Relaxed crystal structures

YMnTeO6 (C2/c), relaxed in r2SCAN+U:
{"group": "C2/c", "cell": {"a": 5.283, "b": 8.736, "c": 9.715, "beta": 91.46}, "sites": [["Y", "4a", 0, 0, 0], ["Mn", "4e", 0, 0.3294, 0.25], ["Te", "4e", 0, 0.6665, 0.25], ["O", "8f", 0.1361, 0.4978, 0.3592], ["O", "8f", 0.1565, 0.1881, 0.8679], ["O", "8f", 0.1889, 0.1737, 0.3541]]}

Y7Mn8SiTe8O48 (P1), relaxed in r2SCAN+U:
{"group": "P1", "cell": {"a": 10.255, "b": 10.933, "c": 10.362, "alpha": 104.98, "beta": 60.55, "gamma": 76.16}, "sites": [["Si", "1a", 0.0162, 0.0288, 0.9802], ["Y", "1a", 0.0001, 0.0013, 0.4943], ["Y", "1a", 0.7423, 0.5016, 0.2633], ["Y", "1a", 0.7549, 0.5031, 0.7389], ["Y", "1a", 0.5088, -0.0005, 0.4973], ["Y", "1a", 0.4942, 0.0028, 0.0059], ["Y", "1a", 0.2496, 0.5013, 0.7403], ["Y", "1a", 0.2535, 0.4978, 0.2644], ["Mn", "1a", 0.7195, 0.2448, 0.9493], ["Mn", "1a", 0.7111, 0.2441, 0.4567], ["Mn", "1a", 0.781, 0.7506, 0.0552], ["Mn", "1a", 0.2732, 0.7584, 0.0511], ["Mn", "1a", 0.2147, 0.2462, 0.4507], ["Mn", "1a", 0.2119, 0.2556, 0.9572], ["Mn", "1a", 0.2888, 0.7604, 0.5472], ["Mn", "1a", 0.7939, 0.7525, 0.5531], ["Te", "1a", 0.0415, 0.2479, 0.7891], ["Te", "1a", 0.5376, 0.266, 0.7988], ["Te", "1a", 0.4554, 0.7419, 0.2063], ["Te", "1a", 0.4393, 0.7691, 0.7203], ["Te", "1a", 0.5672, 0.2347, 0.2792], ["Te", "1a", 0.0503, 0.2381, 0.2691], ["Te", "1a", 0.9463, 0.7774, 0.7377], ["Te", "1a", 0.9555, 0.7395, 0.2136], ["O", "1a", -0.0064, 0.6546, 0.828], ["O", "1a", 0.4742, 0.6626, 0.8307], ["O", "1a", 0.9884, 0.3671, 0.6993], ["O", "1a", 0.483, 0.3738, 0.6998], ["O", "1a", 0.675, 0.6429, -0.0041], ["O", "1a", 0.6648, 0.6422, 0.5238], ["O", "1a", 0.826, 0.3536, 0.9994], ["O", "1a", 0.832, 0.3466, 0.4772], ["O", "1a", 0.8612, 0.6556, 0.6536], ["O", "1a", 0.8697, 0.621, 0.1492], ["O", "1a", 0.6531, 0.3499, 0.3561], ["O", "1a", 0.645, 0.3706, 0.8448], ["O", "1a", 0.3794, 0.8592, 0.1215], ["O", "1a", 0.8582, 0.8582, 0.1484], ["O", "1a", 0.613, 0.1375, 0.3928], ["O", "1a", 0.1115, 0.1229, 0.3562], ["O", "1a", 0.5557, 0.8562, 0.259], ["O", "1a", 0.5388, 0.8795, 0.7697], ["O", "1a", 0.9349, 0.1405, 0.7391], ["O", "1a", 0.9671, 0.1164, 0.1819], ["O", "1a", 0.7372, 0.8787, 0.9393], ["O", "1a", 0.2088, 0.8974, 0.9251], ["O", "1a", 0.2487, 0.1309, 0.5819], ["O", "1a", 0.7425, 0.143, 0.5736], ["O", "1a", 0.5116, 0.6283, 0.2994], ["O", "1a", 0.0176, 0.6338, 0.3113], ["O", "1a", 0.5256, 0.3431, 0.1731], ["O", "1a", 1.0006, 0.3545, 0.1725], ["O", "1a", 0.1649, 0.6599, 0.531], ["O", "1a", 0.1701, 0.646, 0.0001], ["O", "1a", 0.3484, 0.3629, 0.4795], ["O", "1a", 0.3305, 0.375, 1.0098], ["O", "1a", 0.3626, 0.6308, 0.1451], ["O", "1a", 0.3552, 0.6507, 0.643], ["O", "1a", 0.1368, 0.3553, 0.8595], ["O", "1a", 0.1285, 0.3598, 0.3484], ["O", "1a", 0.8904, 0.8739, 0.6282], ["O", "1a", 0.3982, 0.8615, 0.6002], ["O", "1a", 0.0972, 0.1232, 0.8843], ["O", "1a", 0.6137, 0.1467, 0.8822], ["O", "1a", 0.0419, 0.8951, 0.8052], ["O", "1a", 0.0561, 0.8591, 0.257], ["O", "1a", 0.4691, 0.1239, 0.2301], ["O", "1a", 0.4331, 0.1508, 0.7524], ["O", "1a", 0.2496, 0.8582, 0.4284], ["O", "1a", 0.7535, 0.8523, 0.4408], ["O", "1a", 0.798, 0.1143, 0.0667], ["O", "1a", 0.2609, 0.1429, 0.0568]]}

Y7Mn8VTe8O48 (P-1), relaxed in r2SCAN+U:
{"group": "P-1", "cell": {"a": 10.162, "b": 10.292, "c": 10.868, "alpha": 104.58, "beta": 103.32, "gamma": 118.45}, "sites": [["Y", "1a", 0, 0, 0], ["Y", "1c", 0, 0.5, 0], ["Y", "1d", 0.5, 0, 0], ["Y", "2i", 0.2456, 0.7499, 0.4973], ["Y", "2i", 0.2479, 0.2427, 0.4987], ["Mn", "2i", 0.2119, 0.0422, 0.7545], ["Mn", "2i", 0.2161, 0.5436, 0.7544], ["Mn", "2i", 0.2897, 0.4561, 0.2457], ["Mn", "2i", 0.2909, 0.9568, 0.2488], ["V", "1e", 0.5, 0.5, 0], ["Te", "2i", 0.0411, 0.7085, 0.7462], ["Te", "2i", 0.0565, 0.2173, 0.7634], ["Te", "2i", 0.4556, 0.7832, 0.243], ["Te", "2i", 0.461, 0.2943, 0.2513], ["O", "2i", 0.0128, 0.3213, 0.6513], ["O", "2i", 0.014, 0.1966, 0.3672], ["O", "2i", 0.0441, 0.7349, 0.1245], ["O", "2i", 0.0495, 0.2367, 0.1326], ["O", "2i", 0.1106, 0.106, 0.8623], ["O", "2i", 0.1151, 0.6149, 0.8584], ["O", "2i", 0.1316, 0.6424, 0.6304], ["O", "2i", 0.142, 0.1383, 0.6444], ["O", "2i", 0.165, 0.9844, 0.3525], ["O", "2i", 0.1743, 0.4977, 0.3546], ["O", "2i", 0.2485, 0.9238, 0.8562], ["O", "2i", 0.249, 0.5734, 0.1417], ["O", "2i", 0.2592, 0.0779, 0.1434], ["O", "2i", 0.2701, 0.4201, 0.8749], ["O", "2i", 0.3255, 0.4986, 0.6445], ["O", "2i", 0.3312, 0.009, 0.6501], ["O", "2i", 0.3594, 0.8589, 0.355], ["O", "2i", 0.3607, 0.3616, 0.3588], ["O", "2i", 0.387, 0.883, 0.1364], ["O", "2i", 0.3919, 0.3881, 0.1368], ["O", "2i", 0.4325, 0.7524, 0.8602], ["O", "2i", 0.4553, 0.2792, 0.879], ["O", "2i", 0.4838, 0.7969, 0.6313], ["O", "2i", 0.4891, 0.301, 0.6342]]}

Y7Mn8SbTe8O48 (P-1), relaxed in r2SCAN+U:
{"group": "P-1", "cell": {"a": 10.219, "b": 10.22, "c": 10.938, "alpha": 103.84, "beta": 103.78, "gamma": 117.66}, "sites": [["Y", "1a", 0, 0, 0], ["Y", "1c", 0, 0.5, 0], ["Y", "1d", 0.5, 0, 0], ["Y", "2i", 0.2502, 0.2505, 0.5004], ["Y", "2i", 0.2496, 0.7501, 0.5001], ["Mn", "2i", 0.2099, 0.0395, 0.75], ["Mn", "2i", 0.2107, 0.5405, 0.7504], ["Mn", "2i", 0.2894, 0.4603, 0.2501], ["Mn", "2i", 0.2901, 0.9604, 0.2506], ["Sb", "1e", 0.5, 0.5, 0], ["Te", "2i", 0.0408, 0.2075, 0.7497], ["Te", "2i", 0.0416, 0.7083, 0.7498], ["Te", "2i", 0.4582, 0.2912, 0.2504], ["Te", "2i", 0.4578, 0.7915, 0.2497], ["O", "2i", 0.0115, 0.6998, 0.368], ["O", "2i", 0.0118, 0.1999, 0.3681], ["O", "2i", 0.0502, 0.2383, 0.1323], ["O", "2i", 0.0511, 0.7389, 0.1324], ["O", "2i", 0.1115, 0.1096, 0.8587], ["O", "2i", 0.1126, 0.6107, 0.8591], ["O", "2i", 0.1401, 0.1379, 0.6414], ["O", "2i", 0.1395, 0.6375, 0.6406], ["O", "2i", 0.1692, 0.4958, 0.3545], ["O", "2i", 0.1699, 0.996, 0.355], ["O", "2i", 0.2445, 0.4205, 0.8549], ["O", "2i", 0.2454, 0.9194, 0.854], ["O", "2i", 0.2542, 0.0801, 0.1465], ["O", "2i", 0.2541, 0.5807, 0.1459], ["O", "2i", 0.3306, 0.0046, 0.6462], ["O", "2i", 0.3311, 0.5044, 0.6467], ["O", "2i", 0.3607, 0.3631, 0.3595], ["O", "2i", 0.3609, 0.8627, 0.3596], ["O", "2i", 0.384, 0.3867, 0.1396], ["O", "2i", 0.3871, 0.8897, 0.1409], ["O", "2i", 0.4493, 0.2597, 0.8697], ["O", "2i", 0.4496, 0.7626, 0.8669], ["O", "2i", 0.488, 0.301, 0.6336], ["O", "2i", 0.4882, 0.7996, 0.6309]]}

Y7Mn8SbTe8O48 (P-1), relaxed in HSE06:
{"group": "P-1", "cell": {"a": 10.178, "b": 10.178, "c": 10.939, "alpha": 103.79, "beta": 103.73, "gamma": 117.63}, "sites": [["Y", "1a", 0, 0, 0], ["Y", "1c", 0, 0.5, 0], ["Y", "1d", 0.5, 0, 0], ["Y", "2i", 0.2502, 0.2505, 0.5004], ["Y", "2i", 0.2498, 0.7501, 0.5001], ["Mn", "2i", 0.2098, 0.0396, 0.7499], ["Mn", "2i", 0.2105, 0.5405, 0.7502], ["Mn", "2i", 0.2895, 0.4603, 0.2502], ["Mn", "2i", 0.29, 0.9603, 0.2505], ["Sb", "1e", 0.5, 0.5, 0], ["Te", "2i", 0.0407, 0.2075, 0.7494], ["Te", "2i", 0.0417, 0.7083, 0.7499], ["Te", "2i", 0.4582, 0.2912, 0.2504], ["Te", "2i", 0.4579, 0.7917, 0.2499], ["O", "2i", 0.0121, 0.2001, 0.3675], ["O", "2i", 0.0118, 0.7002, 0.3679], ["O", "2i", 0.05, 0.2382, 0.1326], ["O", "2i", 0.0509, 0.7387, 0.1331], ["O", "2i", 0.1111, 0.1092, 0.8575], ["O", "2i", 0.1122, 0.6101, 0.858], ["O", "2i", 0.1404, 0.1381, 0.6422], ["O", "2i", 0.1399, 0.6378, 0.6417], ["O", "2i", 0.169, 0.495, 0.3532], ["O", "2i", 0.1697, 0.9953, 0.3538], ["O", "2i", 0.2434, 0.4197, 0.8531], ["O", "2i", 0.2446, 0.9191, 0.8529], ["O", "2i", 0.255, 0.0805, 0.1477], ["O", "2i", 0.255, 0.5812, 0.1472], ["O", "2i", 0.3309, 0.0052, 0.6472], ["O", "2i", 0.3314, 0.5052, 0.6476], ["O", "2i", 0.3601, 0.3627, 0.3585], ["O", "2i", 0.3604, 0.8624, 0.3585], ["O", "2i", 0.3848, 0.3874, 0.1412], ["O", "2i", 0.3875, 0.8902, 0.142], ["O", "2i", 0.4494, 0.2599, 0.8687], ["O", "2i", 0.4499, 0.7627, 0.8664], ["O", "2i", 0.4879, 0.3006, 0.6338], ["O", "2i", 0.4881, 0.7996, 0.6315]]}

Y7Mn8TiTe8O48 (P-1), relaxed in r2SCAN+U:
{"group": "P-1", "cell": {"a": 10.191, "b": 10.196, "c": 10.849, "alpha": 103.83, "beta": 104.05, "gamma": 117.63}, "sites": [["Y", "1a", 0, 0, 0], ["Y", "1c", 0, 0.5, 0], ["Y", "1d", 0.5, 0, 0], ["Y", "2i", 0.2485, 0.2494, 0.4991], ["Y", "2i", 0.2487, 0.7497, 0.5003], ["Mn", "2i", 0.0407, 0.7089, 0.7511], ["Mn", "2i", 0.0416, 0.2109, 0.7533], ["Mn", "2i", 0.4574, 0.2886, 0.2458], ["Mn", "2i", 0.4592, 0.7862, 0.2464], ["Ti", "1e", 0.5, 0.5, 0], ["Te", "2i", 0.2113, 0.0458, 0.7541], ["Te", "2i", 0.2158, 0.5437, 0.7554], ["Te", "2i", 0.2921, 0.4587, 0.2463], ["Te", "2i", 0.2929, 0.9582, 0.2512], ["O", "2i", 0.0067, 0.8319, 0.6467], ["O", "2i", 0.011, 0.3335, 0.6517], ["O", "2i", 0.0785, 0.2552, 0.1433], ["O", "2i", 0.0793, 0.754, 0.1445], ["O", "2i", 0.1097, 0.1124, 0.8615], ["O", "2i", 0.1182, 0.6137, 0.8645], ["O", "2i", 0.1378, 0.1407, 0.642], ["O", "2i", 0.1391, 0.6388, 0.6433], ["O", "2i", 0.1991, 0.0103, 0.3689], ["O", "2i", 0.1996, 0.512, 0.3657], ["O", "2i", 0.2371, 0.5517, 0.1301], ["O", "2i", 0.2382, 0.05, 0.1323], ["O", "2i", 0.2623, 0.9513, 0.8712], ["O", "2i", 0.2843, 0.4555, 0.8755], ["O", "2i", 0.3031, 0.4903, 0.6326], ["O", "2i", 0.3031, 0.9915, 0.6358], ["O", "2i", 0.3619, 0.3596, 0.3556], ["O", "2i", 0.3626, 0.8593, 0.3598], ["O", "2i", 0.3888, 0.8863, 0.1395], ["O", "2i", 0.3909, 0.3912, 0.1339], ["O", "2i", 0.4223, 0.2552, 0.8613], ["O", "2i", 0.4242, 0.7494, 0.8564], ["O", "2i", 0.4965, 0.17, 0.3553], ["O", "2i", 0.4966, 0.6699, 0.3538]]}

Y7CuMn8Te8O48 (P1), relaxed in r2SCAN+U:
{"group": "P1", "cell": {"a": 10.177, "b": 10.917, "c": 10.174, "alpha": 104.31, "beta": 62.07, "gamma": 76.41}, "sites": [["Cu", "1a", -0.0065, 0.006, 1.0031], ["Y", "1a", -0.0003, 0.0009, 0.4994], ["Y", "1a", 0.7471, 0.498, 0.2536], ["Y", "1a", 0.7531, 0.499, 0.7463], ["Y", "1a", 0.5013, 0.0018, 0.4993], ["Y", "1a", 0.4999, 0.0029, 0.0012], ["Y", "1a", 0.253, 0.4978, 0.7429], ["Y", "1a", 0.2499, 0.4979, 0.2552], ["Mn", "1a", 0.7155, 0.2461, 0.9576], ["Mn", "1a", 0.7137, 0.2448, 0.4544], ["Mn", "1a", 0.7873, 0.7509, 0.0465], ["Mn", "1a", 0.2863, 0.7528, 0.0397], ["Mn", "1a", 0.2075, 0.2494, 0.4568], ["Mn", "1a", 0.2122, 0.2501, 0.9549], ["Mn", "1a", 0.2846, 0.7577, 0.5482], ["Mn", "1a", 0.794, 0.7505, 0.5441], ["Te", "1a", 0.0441, 0.249, 0.7901], ["Te", "1a", 0.5434, 0.2525, 0.7917], ["Te", "1a", 0.4558, 0.7487, 0.2089], ["Te", "1a", 0.4516, 0.7571, 0.7158], ["Te", "1a", 0.5453, 0.2467, 0.2874], ["Te", "1a", 0.0432, 0.2418, 0.2805], ["Te", "1a", 0.9559, 0.7602, 0.7223], ["Te", "1a", 0.9609, 0.7472, 0.2055], ["O", "1a", 0.0098, 0.6349, 0.8059], ["O", "1a", 0.489, 0.646, 0.8281], ["O", "1a", 0.9869, 0.3676, 0.6988], ["O", "1a", 0.4929, 0.37, 0.698], ["O", "1a", 0.6693, 0.6454, 0.0036], ["O", "1a", 0.6676, 0.6427, 0.5166], ["O", "1a", 0.8312, 0.3539, 0.9964], ["O", "1a", 0.8315, 0.3487, 0.4904], ["O", "1a", 0.862, 0.6457, 0.6431], ["O", "1a", 0.861, 0.6369, 0.1412], ["O", "1a", 0.6375, 0.3592, 0.3645], ["O", "1a", 0.6434, 0.3597, 0.8613], ["O", "1a", 0.382, 0.8593, 0.1127], ["O", "1a", 0.8831, 0.8588, 0.1178], ["O", "1a", 0.6101, 0.1405, 0.3904], ["O", "1a", 0.1125, 0.1353, 0.3805], ["O", "1a", 0.5474, 0.8673, 0.2634], ["O", "1a", 0.5501, 0.8704, 0.7641], ["O", "1a", 0.952, 0.1321, 0.7324], ["O", "1a", 0.9464, 0.126, 0.2232], ["O", "1a", 0.7488, 0.8593, 0.9293], ["O", "1a", 0.2472, 0.8602, 0.9317], ["O", "1a", 0.2481, 0.146, 0.5734], ["O", "1a", 0.7482, 0.1435, 0.5764], ["O", "1a", 0.507, 0.6319, 0.3024], ["O", "1a", 0.0159, 0.6339, 0.3008], ["O", "1a", 0.491, 0.3656, 0.1966], ["O", "1a", 0.9884, 0.3673, 0.1974], ["O", "1a", 0.1682, 0.6529, 0.5132], ["O", "1a", 0.1766, 0.6441, -0.0009], ["O", "1a", 0.33, 0.3559, 0.4913], ["O", "1a", 0.3302, 0.3565, 0.9971], ["O", "1a", 0.3582, 0.6408, 0.1338], ["O", "1a", 0.3599, 0.6443, 0.641], ["O", "1a", 0.141, 0.362, 0.8587], ["O", "1a", 0.1368, 0.3558, 0.3596], ["O", "1a", 0.8885, 0.8644, 0.6187], ["O", "1a", 0.3897, 0.8616, 0.6113], ["O", "1a", 0.1197, 0.1398, 0.882], ["O", "1a", 0.6138, 0.1405, 0.8869], ["O", "1a", 0.0507, 0.8769, 0.7805], ["O", "1a", 0.0757, 0.8568, 0.2417], ["O", "1a", 0.4488, 0.1305, 0.2388], ["O", "1a", 0.4517, 0.1343, 0.736], ["O", "1a", 0.2513, 0.856, 0.4224], ["O", "1a", 0.7622, 0.8563, 0.4239], ["O", "1a", 0.7501, 0.1413, 0.0756], ["O", "1a", 0.2499, 0.1427, 0.0728]]}

Y7HgMn8Te8O48 (P1), relaxed in r2SCAN+U:
{"group": "P1", "cell": {"a": 10.21, "b": 10.966, "c": 10.203, "alpha": 103.69, "beta": 62.02, "gamma": 76.28}, "sites": [["Hg", "1a", -0.0008, -0.0023, 0.9972], ["Y", "1a", 0.0039, -0.0038, 0.5002], ["Y", "1a", 0.7496, 0.5013, 0.2496], ["Y", "1a", 0.7496, 0.5027, 0.7525], ["Y", "1a", 0.5003, -0.0024, 0.4978], ["Y", "1a", 0.4996, -0.0017, 0.001], ["Y", "1a", 0.2489, 0.5027, 0.7503], ["Y", "1a", 0.2493, 0.5019, 0.2501], ["Mn", "1a", 0.7096, 0.2506, 0.9608], ["Mn", "1a", 0.7115, 0.2499, 0.4604], ["Mn", "1a", 0.79, 0.7494, 0.0407], ["Mn", "1a", 0.2892, 0.7508, 0.0402], ["Mn", "1a", 0.2084, 0.251, 0.4609], ["Mn", "1a", 0.2104, 0.2504, 0.9572], ["Mn", "1a", 0.2894, 0.7502, 0.541], ["Mn", "1a", 0.7898, 0.7486, 0.5397], ["Te", "1a", 0.0415, 0.251, 0.7913], ["Te", "1a", 0.5462, 0.2465, 0.7875], ["Te", "1a", 0.4587, 0.7491, 0.2077], ["Te", "1a", 0.4581, 0.75, 0.7093], ["Te", "1a", 0.5409, 0.2507, 0.2926], ["Te", "1a", 0.0386, 0.2513, 0.2941], ["Te", "1a", 0.9579, 0.7515, 0.7082], ["Te", "1a", 0.9574, 0.7502, 0.2086], ["O", "1a", 0.0141, 0.6343, 0.8001], ["O", "1a", 0.5118, 0.6298, 0.7996], ["O", "1a", 0.989, 0.3694, 0.6991], ["O", "1a", 0.5102, 0.3564, 0.6743], ["O", "1a", 0.6707, 0.6452, 0.0037], ["O", "1a", 0.67, 0.6445, 0.5047], ["O", "1a", 0.8303, 0.3555, 0.9961], ["O", "1a", 0.8231, 0.3563, 0.5002], ["O", "1a", 0.8623, 0.6398, 0.6373], ["O", "1a", 0.8613, 0.6384, 0.1377], ["O", "1a", 0.6394, 0.3588, 0.3675], ["O", "1a", 0.6405, 0.3577, 0.8591], ["O", "1a", 0.3885, 0.8591, 0.1112], ["O", "1a", 0.8787, 0.859, 0.1176], ["O", "1a", 0.6155, 0.1427, 0.3909], ["O", "1a", 0.1086, 0.1417, 0.3904], ["O", "1a", 0.5508, 0.8665, 0.2609], ["O", "1a", 0.5519, 0.8668, 0.7615], ["O", "1a", 0.9478, 0.1358, 0.7373], ["O", "1a", 0.9208, 0.1442, 0.2658], ["O", "1a", 0.7534, 0.854, 0.9191], ["O", "1a", 0.2587, 0.8537, 0.9221], ["O", "1a", 0.2459, 0.1465, 0.577], ["O", "1a", 0.7504, 0.1441, 0.5732], ["O", "1a", 0.5118, 0.6313, 0.2995], ["O", "1a", 0.0121, 0.6309, 0.2989], ["O", "1a", 0.4864, 0.3699, 0.2022], ["O", "1a", 0.9864, 0.3667, 0.2004], ["O", "1a", 0.1709, 0.6451, 0.502], ["O", "1a", 0.1691, 0.6461, 0.0031], ["O", "1a", 0.3306, 0.3548, 0.497], ["O", "1a", 0.3331, 0.3561, 0.987], ["O", "1a", 0.3609, 0.6405, 0.1368], ["O", "1a", 0.3604, 0.641, 0.6381], ["O", "1a", 0.1413, 0.3606, 0.8594], ["O", "1a", 0.1368, 0.3598, 0.3636], ["O", "1a", 0.8863, 0.8579, 0.6082], ["O", "1a", 0.3896, 0.8576, 0.609], ["O", "1a", 0.1191, 0.1425, 0.8836], ["O", "1a", 0.6125, 0.1394, 0.8871], ["O", "1a", 0.0521, 0.8703, 0.7505], ["O", "1a", 0.0501, 0.8667, 0.2631], ["O", "1a", 0.4484, 0.1325, 0.2412], ["O", "1a", 0.4517, 0.1325, 0.7347], ["O", "1a", 0.2557, 0.8538, 0.4189], ["O", "1a", 0.7525, 0.8528, 0.4212], ["O", "1a", 0.7402, 0.1498, 0.0804], ["O", "1a", 0.239, 0.1444, 0.0828]]}

Y7Mn8ScTe8O48 (P-1), relaxed in r2SCAN+U:
{"group": "P-1", "cell": {"a": 10.189, "b": 10.205, "c": 10.869, "alpha": 103.97, "beta": 103.78, "gamma": 117.69}, "sites": [["Y", "1a", 0, 0, 0], ["Y", "1c", 0, 0.5, 0], ["Y", "1d", 0.5, 0, 0], ["Y", "2i", 0.2498, 0.2489, 0.4993], ["Y", "2i", 0.2498, 0.7505, 0.4996], ["Mn", "2i", 0.2114, 0.0413, 0.7527], ["Mn", "2i", 0.2131, 0.5411, 0.7531], ["Mn", "2i", 0.2899, 0.4594, 0.2468], ["Mn", "2i", 0.2901, 0.9596, 0.2493], ["Sc", "1e", 0.5, 0.5, 0], ["Te", "2i", 0.0413, 0.7074, 0.749], ["Te", "2i", 0.0459, 0.211, 0.7535], ["Te", "2i", 0.4571, 0.7873, 0.2462], ["Te", "2i", 0.4587, 0.2921, 0.2472], ["O", "2i", 0.0083, 0.6971, 0.3645], ["O", "2i", 0.0113, 0.1994, 0.3686], ["O", "2i", 0.0483, 0.7375, 0.1294], ["O", "2i", 0.0505, 0.2387, 0.132], ["O", "2i", 0.1126, 0.1095, 0.8609], ["O", "2i", 0.1138, 0.6109, 0.86], ["O", "2i", 0.1398, 0.6373, 0.64], ["O", "2i", 0.141, 0.1379, 0.6417], ["O", "2i", 0.168, 0.9937, 0.3532], ["O", "2i", 0.1701, 0.4964, 0.3548], ["O", "2i", 0.2457, 0.92, 0.8552], ["O", "2i", 0.2516, 0.5776, 0.1445], ["O", "2i", 0.2543, 0.4215, 0.8607], ["O", "2i", 0.2549, 0.0799, 0.144], ["O", "2i", 0.3294, 0.5036, 0.6467], ["O", "2i", 0.3323, 0.0079, 0.6496], ["O", "2i", 0.3604, 0.3633, 0.3563], ["O", "2i", 0.3608, 0.8614, 0.3576], ["O", "2i", 0.3859, 0.8852, 0.1375], ["O", "2i", 0.3922, 0.3919, 0.1354], ["O", "2i", 0.448, 0.7627, 0.8689], ["O", "2i", 0.4539, 0.2749, 0.8736], ["O", "2i", 0.4881, 0.7993, 0.6331], ["O", "2i", 0.4894, 0.3017, 0.6326]]}

Y7BiMn8Te8O48 (P-1), relaxed in r2SCAN+U:
{"group": "P-1", "cell": {"a": 10.223, "b": 10.227, "c": 10.965, "alpha": 103.77, "beta": 103.76, "gamma": 117.66}, "sites": [["Y", "1a", 0, 0, 0], ["Y", "1c", 0, 0.5, 0], ["Y", "1d", 0.5, 0, 0], ["Y", "2i", 0.25, 0.7503, 0.4998], ["Y", "2i", 0.2509, 0.2504, 0.5007], ["Bi", "1e", 0.5, 0.5, 0], ["Mn", "2i", 0.0385, 0.2092, 0.7488], ["Mn", "2i", 0.0393, 0.7102, 0.749], ["Mn", "2i", 0.4601, 0.7906, 0.251], ["Mn", "2i", 0.4607, 0.2894, 0.2513], ["Te", "2i", 0.2067, 0.0395, 0.7485], ["Te", "2i", 0.2066, 0.5417, 0.7492], ["Te", "2i", 0.2911, 0.458, 0.2515], ["Te", "2i", 0.2916, 0.9584, 0.25], ["O", "2i", 0.0031, 0.3301, 0.6447], ["O", "2i", 0.0034, 0.8296, 0.6446], ["O", "2i", 0.0804, 0.254, 0.1475], ["O", "2i", 0.0811, 0.7549, 0.1466], ["O", "2i", 0.1083, 0.6126, 0.8578], ["O", "2i", 0.1101, 0.1115, 0.8581], ["O", "2i", 0.1372, 0.6393, 0.6399], ["O", "2i", 0.1378, 0.1399, 0.6412], ["O", "2i", 0.2001, 0.0123, 0.3679], ["O", "2i", 0.2003, 0.5116, 0.3699], ["O", "2i", 0.2384, 0.0503, 0.1323], ["O", "2i", 0.2378, 0.55, 0.1338], ["O", "2i", 0.2526, 0.4477, 0.8681], ["O", "2i", 0.2607, 0.948, 0.8664], ["O", "2i", 0.2991, 0.9873, 0.6306], ["O", "2i", 0.3008, 0.4874, 0.6343], ["O", "2i", 0.3631, 0.3608, 0.3607], ["O", "2i", 0.3625, 0.8609, 0.3595], ["O", "2i", 0.3849, 0.3818, 0.1416], ["O", "2i", 0.3897, 0.888, 0.1414], ["O", "2i", 0.4182, 0.7447, 0.8539], ["O", "2i", 0.4195, 0.2405, 0.8521], ["O", "2i", 0.4954, 0.6685, 0.3535], ["O", "2i", 0.4957, 0.1692, 0.3542]]}
